Relaxed crystal structures

Sc2Re3Si (P63/mmc), relaxed in r2SCAN:
{"group": "P6_3/mmc", "cell": {"a": 5.241, "c": 8.353}, "sites": [["Sc", "4f", "1/3", "2/3", 0.5656], ["Re", "6h", 0.1721, 0.3442, 0.25], ["Si", "2a", 0, 0, 0]]}

Sc2Re3Os (P63/mmc), relaxed in r2SCAN:
{"group": "P6_3/mmc", "cell": {"a": 5.195, "c": 8.7}, "sites": [["Sc", "4f", "1/3", "2/3", 0.5626], ["Re", "6h", 0.1715, 0.343, 0.25], ["Os", "2a", 0, 0, 0]]}

Sc2WRe3 (P63/mmc), relaxed in r2SCAN:
{"group": "P6_3/mmc", "cell": {"a": 5.316, "c": 8.555}, "sites": [["Sc", "4f", "1/3", "2/3", 0.5623], ["Re", "6h", 0.1719, 0.3438, 0.25], ["W", "2a", 0, 0, 0]]}

Sc3WRe5 (R-3m), relaxed in r2SCAN:
{"group": "R-3m", "cell": {"a": 5.292, "c": 38.604}, "sites": [["Re", "3a", 0, 0, 0], ["W", "6c", 0, 0, 0.1103], ["Re", "9d", 0.5, 0, 0.5], ["Re", "18h", 0.1719, 0.8281, 0.0552], ["Sc", "6c", 0, 0, 0.3198], ["Sc", "6c", 0, 0, 0.2367], ["Sc", "6c", 0, 0, 0.4582]]}

Sc2WB3 (Cmcm), relaxed in r2SCAN:
{"group": "Cmcm", "cell": {"a": 10.346, "b": 8.776, "c": 3.14}, "sites": [["W", "4c", 0, 0.14, 0.25], ["Sc", "8g", 0.333, 0.146, 0.25], ["B", "4c", 0, 0.4461, 0.25], ["B", "8g", 0.3464, 0.4454, 0.25]]}

Sc2VRe3 (R-3m), relaxed in r2SCAN:
{"group": "R-3m", "cell": {"a": 5.241, "c": 12.781}, "sites": [["V", "3a", 0, 0, 0], ["Re", "9d", 0.5, 0, 0.5], ["Sc", "6c", 0, 0, 0.376]]}

Sc2VRe3 (R-3m), no spin, relaxed in r2SCAN:
{"group": "R-3m", "cell": {"a": 5.24, "c": 12.782}, "sites": [["V", "3a", 0, 0, 0], ["Re", "9d", 0.5, 0, 0.5], ["Sc", "6c", 0, 0, 0.3759]]}

Sc2WOs3 (P-3m1), relaxed in r2SCAN:
{"group": "P-3m1", "cell": {"a": 4.47, "c": 5.489}, "sites": [["W", "1a", 0, 0, 0], ["Sc", "2d", "1/3", "2/3", 0.6602], ["Os", "1b", 0, 0, 0.5], ["Os", "2d", "1/3", "2/3", 0.1516]]}

ScWOs (Imma), relaxed in r2SCAN:
{"group": "Imma", "cell": {"a": 5.523, "b": 5.262, "c": 7.187}, "sites": [["W", "4a", 0, 0, 0], ["Os", "4d", 0.25, 0.25, 0.75], ["Sc", "4e", 0, 0.25, 0.3808]]}

Sc2TaRe3 (R-3m), relaxed in r2SCAN:
{"group": "R-3m", "cell": {"a": 5.293, "c": 13.257}, "sites": [["Ta", "3a", 0, 0, 0], ["Re", "9d", 0.5, 0, 0.5], ["Sc", "6c", 0, 0, 0.3775]]}

Sc3WRe5 (R-3m), relaxed in PBEsol:
{"group": "R-3m", "cell": {"a": 5.263, "c": 38.373}, "sites": [["Re", "3a", 0, 0, 0], ["W", "6c", 0, 0, 0.1103], ["Re", "9d", 0.5, 0, 0.5], ["Re", "18h", 0.1718, 0.8282, 0.0552], ["Sc", "6c", 0, 0, 0.3197], ["Sc", "6c", 0, 0, 0.2368], ["Sc", "6c", 0, 0, 0.4583]]}

Sc3WRe5 (P63/mcm), relaxed in r2SCAN:
{"group": "P6_3/mcm", "cell": {"a": 9.176, "c": 8.562}, "sites": [["Re", "2b", 0, 0, 0], ["W", "4d", "1/3", "2/3", 0], ["Re", "6g", 0.8296, 0, 0.25], ["Re", "12j", 0.1609, 0.6667, 0.25], ["Sc", "12k", 0.6684, 0, 0.5621]]}

Sc3WRe5 (Imma), relaxed in r2SCAN:
{"group": "Imma", "cell": {"a": 5.275, "b": 15.839, "c": 7.475}, "sites": [["W", "4a", 0, 0, 0], ["Re", "8h", 0, 0.1672, 0.0007], ["Re", "4d", 0.25, 0.25, 0.75], ["Re", "8g", 0.25, 0.084, 0.25], ["Sc", "4e", 0, 0.25, 0.3761], ["Sc", "8h", 0, 0.5846, 0.3752]]}
